Relaxed structures: Fm-3m Ag(100) on I4/mmm Ca4Bi2O(001)

5 cells of Ag(100) on 2 of Ca4Bi2O(001), with [031] along [1-10]; the film is strained by +3.5% and +3.5% in the plane and −4.8% along its normal. The learned potential PET-MAD placed the film on the substrate, for up to three pairs of terminations. DFT then relaxed up to 6 Å on each side of the interface, with the rest of the substrate held and the rest of the film rigid, and the same atoms of each slab alone.

The interface (Ag30Bi12Ca24O6), relaxed in r2SCAN+rVV10:
72
Lattice="4.7218 4.7218 0 -4.7218 4.7218 0 0 0 48" pbc="T T F"
Ca -0.003 4.722 7.139
Ca 4.719 4.722 7.139
Bi 2.355 2.361 7.283
Bi 2.355 7.083 7.283
O -0.001 4.72 9.601
O 4.721 4.72 9.601
Ca 0 2.36 9.666
Ca -2.363 4.721 9.664
Ca 2.358 4.721 9.664
Ca -0.001 7.082 9.666
Bi -2.361 2.361 11.984
Bi 2.361 2.361 11.984
Ca 0 0 12.355
Ca 0 4.722 12.355
Ca -2.361 2.361 15.213
Ca 2.361 2.361 15.213
Bi 0 0 15.584
Bi 0 4.722 15.584
O -2.361 2.361 17.901
Ca 0 2.361 17.901
O 2.361 2.361 17.901
Ca -2.361 4.722 17.901
Ca 2.361 4.722 17.901
Ca 0 7.083 17.901
Bi 0 0 20.217
Bi 0 4.722 20.217
Ca -2.361 2.361 20.588
Ca 2.361 2.361 20.588
Ca 0 0 23.446
Ca 0 4.722 23.446
Bi -2.361 2.361 23.817
Bi 2.361 2.361 23.817
Ca 0.012 2.362 26.11
O -4.722 4.721 26.104
Ca -2.358 4.709 26.11
O 0 4.721 26.098
Ca 2.359 4.733 26.11
Ca -0.012 7.08 26.111
Bi -2.36 7.081 28.45
Bi 2.361 7.081 28.45
Ca -4.721 4.721 28.729
Ca 0.001 4.719 28.799
Ag 0.933 2.736 31.162
Ag -1.974 3.783 31.163
Ag 1.979 5.644 31.163
Ag -0.928 6.689 31.164
Ag 0.002 9.434 31.57
Ag 0.003 4.713 33
Ag -0.961 1.974 33.182
Ag 2.742 3.748 33.182
Ag -2.737 5.677 33.182
Ag 0.967 7.452 33.182
Ag 0.931 2.827 35.103
Ag -1.882 3.784 35.103
Ag 1.889 5.641 35.103
Ag -0.925 6.598 35.103
Ag 0.003 9.434 35.071
Ag -0.941 1.879 37.026
Ag 2.836 3.768 37.026
Ag 0.003 4.713 37.026
Ag -2.83 5.657 37.026
Ag 0.947 7.546 37.026
Ag 0.945 2.823 38.978
Ag -1.888 3.767 38.978
Ag 1.889 5.656 38.978
Ag -0.944 6.6 38.978
Ag 0.001 9.433 38.978
Ag -0.945 1.88 40.878
Ag 2.833 3.769 40.878
Ag 0 4.713 40.878
Ag -2.834 5.657 40.878
Ag 0.944 7.546 40.878

The strained slab of Fm-3m Ag(100) alone (Ag30), relaxed in r2SCAN+rVV10:
30
Lattice="4.7218 4.7218 0 -4.7218 4.7218 0 0 0 23.04" pbc="T T F"
Ag 0.946 2.824 6.701
Ag -1.888 3.768 6.701
Ag 1.89 5.657 6.701
Ag -0.943 6.602 6.701
Ag 0.001 9.435 6.701
Ag -0.942 1.879 8.602
Ag 2.835 3.767 8.602
Ag 0.002 4.712 8.602
Ag -2.831 5.656 8.602
Ag 0.947 7.545 8.602
Ag 0.948 2.822 10.553
Ag -1.886 3.766 10.553
Ag 1.892 5.655 10.553
Ag -0.941 6.599 10.553
Ag 0.003 9.433 10.553
Ag -0.94 1.878 12.486
Ag 2.837 3.766 12.486
Ag 0.004 4.711 12.486
Ag -2.829 5.655 12.486
Ag 0.948 7.544 12.486
Ag 0.946 2.821 14.438
Ag -1.887 3.765 14.438
Ag 1.89 5.654 14.438
Ag -0.943 6.598 14.438
Ag 0.002 9.432 14.438
Ag -0.944 1.878 16.338
Ag 2.834 3.767 16.338
Ag 0.001 4.711 16.338
Ag -2.833 5.656 16.338
Ag 0.945 7.544 16.338
